Relaxed crystal structures

GdRhP (I41md), relaxed in r2SCAN:
{"group": "I4_1md", "cell": {"a": 3.983, "c": 14.237}, "sites": [["Gd", "4a", 0, 0, 0], ["Rh", "4a", 0, 0, 0.4134], ["P", "4a", 0, 0, 0.5784]]}

LaRhPH (I41md), relaxed in r2SCAN:
{"group": "I4_1md", "cell": {"a": 4.112, "c": 14.929}, "sites": [["La", "4a", 0, 0, 0], ["Rh", "4a", 0, 0, 0.4144], ["P", "4a", 0, 0, 0.5784], ["H", "4a", 0, 0, 0.1632]]}

ThRhC (P42/mmc), relaxed in r2SCAN:
{"group": "P4_2/mmc", "cell": {"a": 3.868, "c": 7.264}, "sites": [["Th", "2e", 0, 0, 0.25], ["Rh", "2b", 0.5, 0.5, 0], ["C", "2c", 0, 0.5, 0]]}

LaRhNH (Pmmm), relaxed in r2SCAN:
{"group": "Pmmm", "cell": {"a": 4.031, "b": 3.678, "c": 3.673}, "sites": [["La", "1h", 0.5, 0.5, 0.5], ["Rh", "1a", 0, 0, 0], ["N", "1b", 0.5, 0, 0], ["H", "1e", 0, 0.5, 0]]}

LaRuNH2 (P4/mmm), relaxed in r2SCAN:
{"group": "P4/mmm", "cell": {"a": 3.717, "c": 4.021}, "sites": [["La", "1a", 0, 0, 0], ["Ru", "1d", 0.5, 0.5, 0.5], ["N", "1c", 0.5, 0.5, 0], ["H", "2e", 0, 0.5, 0.5]]}

Zr2RhH4 (I4/mcm), relaxed in r2SCAN:
{"group": "I4/mcm", "cell": {"a": 6.687, "c": 5.825}, "sites": [["Zr", "8h", 0.1668, 0.6668, 0], ["Rh", "4a", 0, 0, 0.25], ["H", "16l", 0.1318, 0.6318, 0.3483]]}
